Relaxed structures from a DFT study of one Cl2 molecule in organosilicate glass (SiCOH) with two methyl groups to three Si (modelled as Si27C18O45H54)

They can include metastable forms, forms that only their symmetry keeps from distorting, and reference structures, such as a clean host or a free molecule. Many lattices were held, and may come from another functional. Learned potentials proposed many of the starting structures, and made any amorphous part.

A cell of the film with one added Cl2 (18 C, 2 Cl, 54 H, 45 O and 27 Si atoms), relaxed in r2SCAN+rVV10:
146
Lattice="12.2926 -0.1886 -0.4651 -0.1906 12.2777 -0.1508 -0.4662 -0.141 12.1896" pbc="T T T"
O 9.955 8.14 -0.382
O 10.969 10.575 -0.269
O 10.422 2.685 -0.124
Si 6.279 10.045 -0.145
Si 2.26 11.38 -0.095
Si 5.09 0.489 0.159
Si 3.579 8.587 0.192
H 9.098 5.242 0.386
H 10.855 5.391 0.384
O 5.132 9.041 0.373
H 8.921 -0.128 0.461
Si 11.798 2.161 0.574
O 3.639 0.012 0.686
O 5.425 3.622 0.687
O 7.96 2.786 0.79
C 9.95 5.654 0.937
Si 11.816 11.351 0.861
O 1.091 11.384 1.003
O 11.575 0.623 1.055
Si 9.76 7.461 1.084
O 7.306 10.252 1.092
O 5.943 1.145 1.377
Si 6.503 2.684 1.477
O 8.267 7.845 1.631
O 2.955 8.186 1.628
H 9.983 5.159 1.909
H 0.324 4.392 2.146
O 10.838 8.144 2.126
Si 7.806 9.264 2.28
O 11.542 10.711 2.317
C 0 3.397 2.468
H 11.474 3.335 2.718
H 2.616 0.567 2.968
H 0.837 2.926 2.996
O 6.601 3.121 3.017
Si 10.698 9.515 3.018
O 9.114 9.92 2.988
H 7.588 0.107 3.059
H 3.545 3.251 3.1
Si 3.043 8.272 3.25
O 6.643 9.067 3.36
H 4.079 4.893 3.501
H 0.705 7.545 3.573
H 1.85 6.208 3.736
O 4.462 7.622 3.711
O 2.954 9.831 3.702
H 8.995 4.444 3.836
C 3.99 3.871 3.887
C 2.393 0.324 4.011
C 1.684 7.265 3.971
H 1.331 0.067 4.088
C 7.748 0.221 4.135
H 8.303 1.152 4.297
Si 5.909 7.998 4.344
O 4.842 11.569 4.278
H 8.177 11.665 4.325
Si 5.653 3.24 4.356
O 6.82 6.652 4.379
Si 3.258 11.229 4.47
H 2.577 1.213 4.625
H 9.759 5.853 4.599
H 3.302 3.881 4.738
C 11.3 9.323 4.742
C 9.099 4.997 4.776
Cl 11.145 1.272 4.862
Si 6.163 0.275 5.061
O 5.55 1.79 5.075
H 1.658 7.36 5.062
H 10.848 8.46 5.241
H 0.095 9.398 5.23
H 11.045 10.22 5.317
O 6.419 4.244 5.374
Si 7.433 5.516 5.365
H 9.585 4.335 5.5
C 5.704 8.709 6.02
H 5.04 9.575 5.992
O 2.98 11.011 6.058
Cl 0.147 2.635 6.264
H 6.662 9.03 6.436
O 6.451 -0.175 6.598
H 8.311 2.196 6.642
H 4.25 5.089 6.731
H 5.279 7.97 6.708
O 7.498 6.114 6.867
H 3.354 3.776 7.525
H 11.422 0.51 7.686
H 9.241 1.151 7.726
C 8.724 2.113 7.653
C 3.88 4.723 7.693
Si 2.974 11.032 7.673
H 9.467 2.907 7.78
H 1.462 9.112 7.878
H 3.158 8.613 7.995
Si 5.995 11.8 8.006
H 3.16 5.451 8.084
H 11.281 11.158 8.22
O 4.456 11.383 8.246
O 2.144 -0.071 8.304
C 2.439 9.384 8.294
O 6.313 3.368 8.385
Si 7.478 6.44 8.453
O 6.975 10.608 8.487
C 11.685 -0.066 8.578
H 9.861 5.949 8.617
O 7.457 8.05 8.622
Si 7.359 2.239 8.886
Si 5.258 4.49 8.888
O 6.558 0.831 9.027
O 6.088 5.878 9.1
C 8.987 5.742 9.245
H 11.342 7.806 9.321
H 11.025 0.252 9.394
H 8.919 4.662 9.39
H 2.36 9.372 9.385
Si 7.49 9.426 9.446
Si 1.154 0.4 9.495
H 11.593 4.08 9.595
H 0.864 4.997 9.636
O 1.429 1.982 9.787
O 9.018 9.74 9.883
C 11.621 8.582 10.04
H -0.145 9.565 9.97
H 9.162 6.194 10.225
O 4.649 4.029 10.318
H 3.661 7.227 10.338
O 7.92 2.667 10.362
C 0.298 4.515 10.441
O 1.298 11.824 10.686
H 1.985 6.907 10.824
O 6.552 9.287 10.757
Si 10.138 9.202 10.93
H 9.163 -0.145 11.037
Si 1.142 2.992 11.034
H 7.416 -0.08 11.222
O 4.436 1.517 11.228
H 0.175 5.244 11.249
C 3.003 7.05 11.196
H 0.037 8.334 11.216
Si 4.143 3.106 11.517
O 5.191 11.337 11.597
C 8.358 0.221 11.68
H 3.326 6.12 11.674
Si 8.431 2.042 11.781
O 2.563 3.349 11.753
O 2.298 9.736 11.81
O 0.218 2.201 12.11

A cell of the film with one added Cl2 (18 C, 2 Cl, 54 H, 45 O and 27 Si atoms), relaxed in r2SCAN+rVV10:
146
Lattice="12.2926 -0.1886 -0.4651 -0.1906 12.2777 -0.1508 -0.4662 -0.141 12.1896" pbc="T T T"
O 11.093 10.436 -0.266
C 3.12 7.081 -0.163
O 10.543 2.523 -0.051
H 8.918 5.217 -0.117
O 5.186 8.991 -0.141
Si 2.184 11.373 0.007
Si 5.028 0.577 0.086
H 10.656 5.231 0.185
H 2.095 6.871 0.155
H 3.773 6.336 0.305
Si 3.648 8.767 0.324
H 8.801 12.05 0.253
O 0.872 2.411 0.457
O 3.569 0.1 0.602
O 5.609 3.719 0.61
C 9.689 5.544 0.589
O 8.053 2.663 0.809
Si 9.596 7.351 0.807
Si 11.802 2.015 0.855
O 7.202 10.249 0.956
Si 11.854 11.156 0.961
O 11.617 0.43 1.181
O 1.164 11.217 1.244
O 5.871 1.211 1.323
O 8.101 7.79 1.307
Si 6.569 2.692 1.434
H 9.523 5.008 1.527
O 10.656 7.92 1.925
O 3.492 9.03 1.912
Si 7.672 9.163 2.067
H 12.008 4.024 2.267
O 11.483 10.419 2.349
C 11.885 2.949 2.437
H 1.991 6.422 2.725
H 7.151 0.047 2.847
H 0.777 7.712 2.816
Si 10.546 9.221 2.922
O 8.986 9.716 2.854
H 10.967 2.804 3.018
O 6.656 3.137 2.973
H 3.59 3.481 3
H 2.379 0.477 3.144
O 6.477 8.912 3.102
C 1.67 7.301 3.296
H 4.23 5.078 3.44
Si 3.061 8.501 3.388
H 0.437 2.791 3.508
H 9.017 4.616 3.749
C 4.072 4.056 3.8
C 7.454 0.078 3.895
H 8.181 0.887 4.02
O 4.333 7.703 4.02
H 7.77 11.418 3.979
C 2.153 0.317 4.202
H 1.096 0.044 4.291
Si 5.675 3.292 4.282
H 1.394 6.952 4.296
Si 5.898 8.016 4.331
O 2.682 9.794 4.296
O 6.722 6.616 4.358
O 4.613 11.58 4.4
H 3.383 4.1 4.649
H 9.719 6.027 4.56
H 11.786 7.922 4.568
C 11.072 8.749 4.622
H 2.319 1.257 4.74
C 9.111 5.129 4.712
Si 3.051 11.305 4.781
O 5.428 1.832 4.939
Si 6.007 0.308 4.986
Cl 10.679 -0.089 5.104
H 11.557 9.578 5.142
H 10.217 8.424 5.223
Si 7.427 5.528 5.341
O 6.498 4.192 5.355
H 9.649 4.461 5.391
C 6.03 8.906 5.92
H 5.438 9.822 5.876
H 7.061 9.179 6.155
Cl 9.275 11.334 6.279
O 2.907 11.38 6.397
O 6.426 -0.001 6.528
H 8.406 2.096 6.661
H 4.516 5.293 6.721
H 5.655 8.294 6.746
O 7.464 6.131 6.842
H 3.534 3.983 7.401
H 11.949 0.713 7.46
C 8.816 2.367 7.64
H 9.233 3.376 7.561
C 4.073 4.905 7.642
H 9.633 1.677 7.868
H 3.275 8.687 7.852
Si 6.204 11.849 7.924
H 3.345 5.638 8.009
Si 3.175 11.113 7.97
H 1.607 9.224 8.085
O 7.312 10.683 8.198
H -0.496 11.458 8.168
H 9.952 5.835 8.335
O 4.752 11.284 8.322
Si 7.591 6.48 8.422
C 2.644 9.403 8.391
O 6.337 3.374 8.525
O 7.603 8.095 8.565
C -0.278 0.187 8.75
H 11.121 0.104 8.909
Si 7.487 2.306 8.915
Si 5.344 4.587 8.932
O 2.572 -0.016 8.954
O 6.801 0.834 8.993
C 9.156 5.768 9.086
O 6.264 5.914 9.189
H 11.444 7.781 9.205
Si 7.702 9.533 9.273
H 9.042 4.72 9.371
H 2.725 9.202 9.462
Si 1.236 0.442 9.742
O 9.228 9.803 9.742
H -0.011 9.511 9.942
H 11.493 3.969 10.031
H 0.691 5.006 10.035
H 9.483 6.308 9.977
C 11.736 8.512 9.966
O 1.38 2.001 10.178
O 4.57 4.189 10.306
O 8.084 2.666 10.397
O 6.703 9.59 10.532
Si 10.252 9.156 10.832
C 0.184 4.481 10.852
H 2.715 6.795 10.943
O 0.901 11.817 10.94
H 9.224 -0.219 10.975
H 0.138 8.213 11.122
H 7.476 -0.12 11.179
O 4.412 1.642 11.186
Si 1.161 3.029 11.42
Si 4.184 3.233 11.529
O 5.132 11.434 11.511
C 8.43 0.144 11.634
O 9.453 7.954 11.584
H 0.023 5.199 11.662
Si 8.541 1.956 11.797
O 2.298 9.784 11.776
Si 5.824 9.997 11.807
O 2.64 3.477 11.947

A cell of the film with one added Cl2 (18 C, 2 Cl, 54 H, 45 O and 27 Si atoms), relaxed in r2SCAN+rVV10:
146
Lattice="12.2926 -0.1886 -0.4651 -0.1906 12.2777 -0.1508 -0.4662 -0.141 12.1896" pbc="T T T"
O 10.125 8.074 -0.488
Si 8.818 2.181 -0.321
C 8.826 0.357 -0.204
Si 6.184 9.853 -0.174
O 10.295 2.835 -0.106
Si 2.163 11.285 -0.105
Si 5.044 0.349 0.139
O 11.841 0.744 0.151
O 0.629 3.31 0.261
O 5.007 8.861 0.313
C 2.721 7.035 0.392
Si 11.732 11.482 0.446
Si 11.71 2.324 0.523
O 3.38 12.181 0.492
Si 3.413 8.723 0.601
O 5.304 3.483 0.697
H 11.604 5.76 0.653
H 9.107 0.004 0.794
O 7.854 2.799 0.846
H 9.949 5.172 0.84
H 3.335 6.272 0.884
H 1.727 7.021 0.856
O 7.241 10.047 1.034
O 0.996 11.244 1.009
Si 10.072 7.612 1.068
C 10.677 5.894 1.222
O 5.901 1.02 1.352
Si 6.397 2.581 1.503
O 8.541 7.793 1.625
O 11.065 11.282 1.908
O 11.016 8.634 1.95
O 3.099 9.225 2.114
Si 7.839 9.138 2.229
C 11.786 2.556 2.345
H 10.881 5.65 2.267
H 11.727 3.611 2.624
H 2.802 0.271 2.715
H 10.957 2.028 2.829
Si 10.635 9.984 2.799
O 6.472 2.986 3.049
O 9.014 9.979 2.977
H 7.675 0.203 3.216
H 0.43 2.338 3.207
H 3.603 3.439 3.177
O 6.66 8.799 3.246
H 8.857 4.619 3.34
H 1.72 6.525 3.37
H 0.617 7.912 3.467
Si 2.986 8.604 3.614
H 1.447 0.063 3.837
C 2.513 0.302 3.765
H 4.112 4.962 3.915
C 1.545 7.489 3.861
O 4.327 7.72 3.88
H 2.66 1.32 4.142
C 4.009 3.885 4.092
H 9.656 5.941 4.217
C 7.818 0.246 4.301
C 9.057 5.031 4.334
O 6.571 6.419 4.315
Si 5.878 7.885 4.335
O 4.923 11.512 4.342
C 11.465 10.041 4.435
H 8.247 11.673 4.438
H 8.361 1.169 4.535
Si 5.658 3.147 4.464
O 2.872 9.89 4.609
Si 3.321 11.462 4.669
H 0.26 10.168 4.795
H 3.283 3.734 4.894
H 9.655 4.303 4.893
H 1.408 7.292 4.931
H 11.225 10.98 4.946
H 11.135 9.214 5.073
Si 6.212 0.225 5.189
O 5.528 1.707 5.19
Si 7.484 5.413 5.205
O 6.59 4.068 5.434
C 5.938 8.65 5.985
H 5.369 9.583 5.977
O 3.118 11.988 6.194
H 6.959 8.884 6.288
O 7.812 6.092 6.642
O 6.277 12.002 6.566
H 4.283 4.726 6.691
H 5.508 7.998 6.752
H 8.873 1.17 7.083
H 8.792 2.93 7.231
H 2.583 9.18 7.316
H 1.097 10.099 7.26
H 3.413 3.361 7.421
H 11.54 0.5 7.495
C 3.954 4.29 7.637
H 11.674 11.076 7.685
Si 2.972 11.565 7.747
C 8.866 1.997 7.801
C 2.032 9.982 7.819
H 3.262 4.993 8.108
Si 6.039 11.538 8.094
C 11.779 -0.212 8.292
H 9.822 1.995 8.332
O 6.125 2.566 8.33
Si 7.704 6.099 8.267
H 10.144 5.957 8.439
O 6.728 10.109 8.364
O 4.453 11.444 8.41
O 2.327 0.463 8.655
Si 5.388 3.952 8.732
O 6.508 5.113 8.7
O 7.328 7.6 8.748
H 1.78 9.671 8.837
H 10.93 -0.239 8.985
Si 7.436 1.846 8.962
H 9.381 4.464 9.002
C 9.3 5.555 9.007
H 11.343 7.61 9.15
O 6.998 0.3 9.218
Cl 3.735 8.073 9.319
Si 7.357 9.063 9.408
H -0.434 9.479 9.415
H -0.326 4.557 9.523
H 1.332 5.181 9.511
Si 1.023 0.494 9.629
C 11.575 8.534 9.685
O 8.888 9.489 9.724
H 9.397 5.885 10.046
O 0.82 2.006 10.156
C 0.531 4.806 10.156
O 4.889 3.802 10.283
Cl 4.481 6.514 10.28
O 7.803 2.508 10.407
Si 10.143 9.104 10.68
O 1.124 11.762 10.719
H 0.222 5.616 10.822
H 0.157 8.539 10.783
O 6.483 9.066 10.764
Si 1.046 3.308 11.094
H 9.029 -0.231 11.249
O 4.391 1.371 11.202
Si 4.163 2.978 11.448
O 2.608 3.366 11.533
H 2.146 6.61 11.536
O 10.531 10.43 11.53
O 5.13 11.173 11.603
H 7.36 -0.157 11.77
O 2.196 9.638 11.791

A cell of the film with one added Cl2 (18 C, 2 Cl, 54 H, 45 O and 27 Si atoms), relaxed in r2SCAN+rVV10:
146
Lattice="12.2926 -0.1886 -0.4651 -0.1906 12.2777 -0.1508 -0.4662 -0.141 12.1896" pbc="T T T"
C 8.752 0.431 -0.285
Si 8.812 2.255 -0.349
Si 6.134 9.979 -0.259
O 10.284 2.856 0.005
Si 2.071 11.238 -0.032
Si 4.892 0.417 0.18
O 11.762 0.718 0.199
O 0.63 3.238 0.273
O 4.976 9.004 0.289
O 5.233 3.584 0.544
C 2.854 6.983 0.522
Si 11.63 11.449 0.472
Si 11.705 2.3 0.577
O 3.283 12.135 0.579
H 8.958 0.045 0.719
O 7.765 2.869 0.745
H 11.57 5.713 0.688
Si 3.421 8.728 0.66
H 9.906 5.14 0.8
H 1.827 6.939 0.908
O 7.283 10.076 0.878
Si 10.038 7.577 1.02
H 3.469 6.321 1.142
O 0.89 11.195 1.066
C 10.62 5.858 1.213
O 5.76 1.152 1.345
Si 6.302 2.704 1.404
O 8.478 7.77 1.489
O 10.943 8.593 1.946
O 10.936 11.24 1.92
Si 7.768 9.113 2.087
O 3.138 9.21 2.187
H 10.771 5.614 2.267
C 11.859 2.542 2.392
H 11.851 3.602 2.661
Si 10.527 9.929 2.801
H 2.578 0.134 2.897
H 7.466 0.226 2.939
H 11.03 2.051 2.913
O 6.384 3.172 2.935
H 3.505 3.482 3.032
O 6.498 8.768 2.99
O 8.902 9.891 2.955
H 0.501 2.293 3.223
H 8.848 4.512 3.389
H 1.702 6.485 3.382
H 0.626 7.894 3.437
Si 2.995 8.549 3.67
H 3.962 5.018 3.78
C 1.53 7.452 3.865
C 2.381 0.213 3.967
C 7.693 0.314 4.005
C 3.883 3.938 3.955
O 4.325 7.647 3.953
H 1.321 0.002 4.139
H 8.149 11.757 4.13
H 8.246 1.247 4.161
O 6.696 6.495 4.245
Si 5.908 7.911 4.237
H 2.58 1.244 4.282
Si 5.548 3.249 4.346
H 9.727 5.736 4.331
C 9.034 4.891 4.399
C 11.329 9.979 4.45
O 4.847 11.539 4.367
H 3.145 3.77 4.742
O 2.886 9.805 4.699
H 0.127 10.117 4.832
Si 3.276 11.387 4.8
H 1.35 7.264 4.929
Si 6.174 0.315 5.035
O 5.451 1.779 5.021
H 9.525 4.1 4.976
H 11.07 10.908 4.969
H 10.995 9.142 5.071
Si 7.46 5.418 5.19
O 6.431 4.164 5.365
C 6.107 8.797 5.813
H 5.585 9.753 5.77
H 7.156 8.998 6.042
O 3.128 11.817 6.355
O 6.606 -0.097 6.55
H 3.964 4.593 6.634
O 7.789 6.074 6.642
H 5.697 8.22 6.645
H 9.12 1.68 6.897
H 3.653 2.895 7.066
H 11.745 0.446 7.373
H 9.238 3.374 7.394
C 3.845 3.897 7.466
C 9.187 2.346 7.765
H 3.505 9.154 7.904
H 2.967 4.203 8.044
H 1.79 9.574 7.98
H -0.36 11.214 7.973
Si 3.235 11.573 7.951
Si 6.291 11.778 7.956
C 11.736 11.98 8.006
O 6.395 2.735 8.191
Si 7.45 6.185 8.233
O 6.851 10.287 8.206
H 10.123 2.126 8.289
C 2.781 9.834 8.369
O 4.754 11.886 8.434
O 6.116 5.31 8.493
Si 5.324 3.899 8.558
O 7.124 7.731 8.607
H 10.816 11.875 8.592
O 2.44 0.382 8.803
Si 7.719 2.07 8.85
O 7.425 0.477 8.983
H 9.782 6.207 8.957
H 11.306 7.769 8.963
H 9.103 4.593 9.197
H 0.79 4.915 9.208
C 8.884 5.658 9.258
Si 7.288 9.178 9.287
H 11.494 4.35 9.433
H 2.782 9.656 9.449
H -0.383 9.621 9.488
C 11.552 8.599 9.631
Si 1.061 0.428 9.656
O 8.828 9.438 9.707
Cl 4.209 7.017 9.958
O 4.82 3.65 10.083
C 0.253 4.725 10.142
O 0.795 1.944 10.152
H 8.695 5.893 10.31
O 7.946 2.655 10.355
Si 10.104 9.097 10.648
O 6.321 9.284 10.575
H 0.293 5.635 10.749
H 0.092 8.475 10.735
O 1.043 11.715 10.785
Si 0.949 3.287 11.051
H 8.984 -0.165 11.201
O 4.131 1.392 11.23
Si 4.05 3.022 11.329
Cl 5.485 6.326 11.306
O 2.523 3.526 11.379
O 10.44 10.423 11.526
H 7.286 -0.039 11.619
O 5.059 11.307 11.617
H 2.388 6.443 11.699
O 9.698 7.889 11.658
O 2.097 9.582 11.872

A cell of the film (18 C, 54 H, 45 O and 27 Si atoms), relaxed in r2SCAN+rVV10:
144
Lattice="12.2926 -0.1886 -0.4651 -0.1906 12.2777 -0.1508 -0.4662 -0.141 12.1896" pbc="T T T"
C 3.073 7.045 -0.188
O 5.141 8.954 -0.162
O 11.071 10.458 -0.241
O 10.483 2.586 -0.014
Si 2.152 11.356 -0.031
Si 5.016 0.533 0.05
H 8.998 5.227 0.062
H 3.764 6.308 0.236
H 2.071 6.811 0.185
O 0.808 2.437 0.308
H 10.736 5.298 0.341
Si 3.602 8.732 0.299
H 8.754 12.095 0.322
O 3.55 0.069 0.558
O 5.466 3.662 0.617
Si 11.799 2.071 0.798
O 7.965 2.718 0.767
C 9.766 5.583 0.757
Si 9.622 7.392 0.938
O 7.127 10.24 0.979
Si 11.839 11.215 0.957
O 11.617 0.49 1.132
O 1.144 11.237 1.221
O 5.862 1.161 1.292
Si 6.489 2.673 1.414
O 8.112 7.815 1.403
H 9.629 5.05 1.7
O 3.458 8.979 1.889
O 10.655 8.013 2.06
Si 7.643 9.203 2.111
C 12.026 3.011 2.363
O 11.454 10.544 2.375
H -0.118 4.268 2.64
H 7.407 0.094 2.941
H 1.885 6.438 2.866
H 0.745 7.796 2.891
O 8.948 9.831 2.851
H 2.553 0.481 3.03
H 11.153 2.903 3.016
O 6.587 3.111 2.954
Si 10.511 9.367 2.978
H 3.545 3.411 3.07
O 6.472 8.958 3.173
H 0.61 2.826 3.368
C 1.62 7.366 3.387
Si 3.065 8.502 3.391
H 4.162 5.02 3.493
H 9.011 4.504 3.789
C 4.029 3.997 3.86
C 7.631 0.169 4.008
O 4.332 7.68 4.005
C 2.324 0.368 4.092
H 8.006 11.559 4.147
H 1.257 0.144 4.194
H 8.276 1.042 4.162
Si 5.661 3.27 4.301
O 2.765 9.834 4.27
O 6.739 6.634 4.362
H 1.332 7.092 4.407
Si 5.884 8.016 4.362
O 4.75 11.567 4.388
H 9.717 5.982 4.465
H 2.53 1.321 4.594
H 3.355 4.032 4.722
C 9.115 5.099 4.702
C 10.988 9.091 4.728
Si 3.167 11.345 4.725
Si 6.114 0.31 5.025
O 5.484 1.816 4.992
H 10.412 8.283 5.189
O 6.498 4.203 5.334
Si 7.437 5.53 5.33
H -0.239 9.041 5.273
H 10.804 10.005 5.304
H 9.664 4.495 5.432
H 5.338 9.761 5.949
C 5.962 8.866 5.978
H 6.978 9.171 6.236
O 2.967 11.448 6.334
O 6.512 -0.034 6.563
H 8.387 2.248 6.633
H 4.497 5.252 6.698
O 7.495 6.125 6.833
H 5.599 8.22 6.782
H 11.924 0.416 7.28
H 3.563 3.908 7.38
C 8.832 2.213 7.633
C 4.077 4.845 7.621
H 9.416 1.29 7.71
H 9.521 3.058 7.727
H 3.228 8.675 7.72
H 11.797 11.015 7.689
Si 3.175 11.111 7.902
H 3.331 5.554 8
H 1.572 9.249 7.954
Si 6.208 11.831 7.96
C 2.611 9.396 8.267
O 7.31 10.689 8.287
O 4.741 11.264 8.303
H 9.967 5.887 8.413
Si 7.591 6.476 8.415
O 6.411 3.394 8.46
C -0.319 -0.03 8.635
O 7.607 8.089 8.56
H 11.056 -0.076 8.75
O 2.536 -0.056 8.9
Si 7.493 2.275 8.901
Si 5.373 4.561 8.894
O 6.733 0.842 9.025
C 9.134 5.756 9.114
O 6.245 5.917 9.152
H 9.027 4.689 9.321
H 11.424 7.712 9.308
H 2.68 9.172 9.336
Si 7.703 9.507 9.31
Si 1.165 0.356 9.653
H 0.62 4.947 9.801
O 9.229 9.754 9.79
H 11.419 3.969 9.881
O 1.23 1.938 10.019
C 11.731 8.461 10.045
H -0.001 9.434 9.996
H 9.404 6.241 10.056
O 4.639 4.127 10.275
O 8.087 2.657 10.376
O 6.713 9.513 10.579
C 0.131 4.466 10.655
H 2.609 6.77 10.915
Si 10.251 9.138 10.894
O 0.871 11.79 10.894
H 9.205 -0.215 11.054
O 4.396 1.591 11.144
H 7.454 -0.114 11.226
Si 1.083 3.005 11.24
H 0.124 8.169 11.214
H 0.018 5.217 11.442
Si 4.143 3.181 11.463
O 5.11 11.387 11.471
C 8.4 0.165 11.689
O 2.574 3.437 11.739
O 9.476 7.952 11.695
Si 8.499 1.984 11.806
O 2.251 9.755 11.759
Si 5.79 9.953 11.809

A cell of the film with one added Cl2 (18 C, 2 Cl, 54 H, 45 O and 27 Si atoms), relaxed in r2SCAN+rVV10:
146
Lattice="12.0639 -0.3809 0.3076 -0.384 12.4813 -0.1706 0.303 -0.1637 11.7878" pbc="T T T"
H 4.83 11.103 0.139
O 5.403 1.691 0.205
Si 6.639 0.648 0.31
Si 3.919 2.337 0.342
C 11.919 2.959 0.261
H 6.551 10.707 0.301
H 0.533 2.672 0.497
C 5.771 11.418 0.6
Si 7.457 5.092 0.657
O 8.926 8.954 0.661
O 11.601 11.82 0.662
O 2.886 1.184 0.847
O 2.277 8.012 0.815
O 1.278 5.571 0.947
O 0.281 9.715 0.878
Si 11.833 4.619 1.046
O 8.341 3.772 1.06
O 8.191 6.454 1.1
O 7.722 1.188 1.396
O 3.954 3.432 1.539
O 6.081 4.99 1.498
Si 0.063 11.188 1.511
O 3.742 6.059 1.705
Si 2.245 6.643 1.667
H 5.663 11.327 1.685
Si 8.628 7.842 1.82
Si 8.275 2.52 2.088
Si 4.623 4.773 2.113
O 1.481 11.726 2.087
H 10.964 7.315 2.313
Si 2.556 0.714 2.377
O 11.118 4.573 2.506
O 9.782 2.289 2.673
O 7.361 8.441 2.672
C 10.081 7.577 2.899
O 1.472 1.748 3.021
O 11.05 10.762 3.009
H 4.797 1.417 3.137
H 4.194 12.143 3.143
O 1.73 6.908 3.175
C 4.082 0.632 3.41
O 7.33 2.873 3.368
H 10.316 8.49 3.449
Si 10.52 3.485 3.526
H 9.904 6.773 3.618
O 4.685 4.602 3.727
H 8.863 -0.083 4.024
Si 6.762 8.21 4.148
H 8.303 10.654 4.051
O 5.903 6.84 4.174
O 3.147 8.853 4.3
Si 0.586 1.966 4.372
O 11.678 2.866 4.447
O 9.358 4.166 4.45
H 3.845 0.781 4.467
Si 1.913 7.807 4.495
O 5.743 9.414 4.548
Si 10.6 11.348 4.462
C 8.776 11.545 4.473
Si 7.893 3.488 4.78
Si 5.526 5.422 4.839
O 0.544 8.598 4.756
O 11.732 0.276 4.936
O 7.982 8.104 5.188
O 6.863 4.634 5.273
Si 4.31 9.376 5.327
H 2.969 11.408 5.52
H 8.39 11.686 5.487
H 2.37 3.102 5.606
O 11.103 10.314 5.604
C 1.648 2.309 5.835
O 2.282 6.87 5.785
H 7.297 1.414 5.933
H 4.667 11.771 5.857
H 9.042 1.709 6.037
C 3.874 11.034 6.01
H 2.196 1.414 6.147
C 8.058 2.189 6.061
O 4.618 5.638 6.156
Si 11.62 8.889 6.166
O 10.35 7.892 6.355
O 4.388 8.26 6.534
Si 8.751 8.025 6.613
H 1.043 2.64 6.686
Si 3.632 6.814 6.713
H 7.912 2.633 7.047
H 3.676 10.967 7.084
H 8.516 5.659 7.179
Cl 4.75 2.132 7.294
H 1.239 10.287 7.31
O 8.487 9.448 7.356
C 0.467 9.519 7.439
C 8.186 6.603 7.624
H 7.095 6.564 7.716
H 0.96 8.597 7.763
H 5.811 10.933 7.867
H 12.007 6.119 8.211
C 3.289 6.469 8.479
H 10.617 1.82 8.636
H 2.94 5.439 8.608
H 8.616 6.683 8.626
H 5.668 9.317 8.567
H 11.869 9.462 8.556
Cl 5.959 1.385 8.698
H 8.954 2.429 8.676
Si 7.96 10.167 8.702
C 6.132 10.3 8.698
O 8.68 11.638 8.734
H 12.251 -0.385 8.853
H 10.904 4.924 8.892
H 0.575 5.173 8.892
H 2.543 7.141 8.911
C 11.813 5.502 9.093
H 4.215 6.574 9.057
C 9.734 1.952 9.271
H 1.227 12.136 9.375
C 0.627 0.131 9.541
H 5.754 10.746 9.621
H 0.78 1.203 9.706
H 2.138 10.185 9.745
H 3.283 2.245 9.841
Si 9.16 0.364 9.995
O 8.418 9.29 10.001
H 9.996 2.635 10.086
H 4.432 3.563 10.115
H 8.411 4.919 10.089
H 6.845 5.71 10.299
H 6.966 3.935 10.356
O 10.266 7.445 10.42
H 3.603 9.45 10.404
O 7.667 0.542 10.633
C 3.64 2.968 10.58
C 7.463 4.872 10.635
Si 11.573 6.494 10.625
H 0.517 3.263 10.71
O 0.79 7.816 10.657
C 2.656 9.93 10.674
O 10.855 9.991 10.7
H 2.817 3.644 10.834
Si 9.692 8.88 10.908
Si 11.203 11.559 10.991
O 10.183 -0.088 11.185
H 2.882 10.858 11.21
Si 1.624 8.777 11.673
O 11.314 5.501 11.892
H 11.24 2.316 12.027
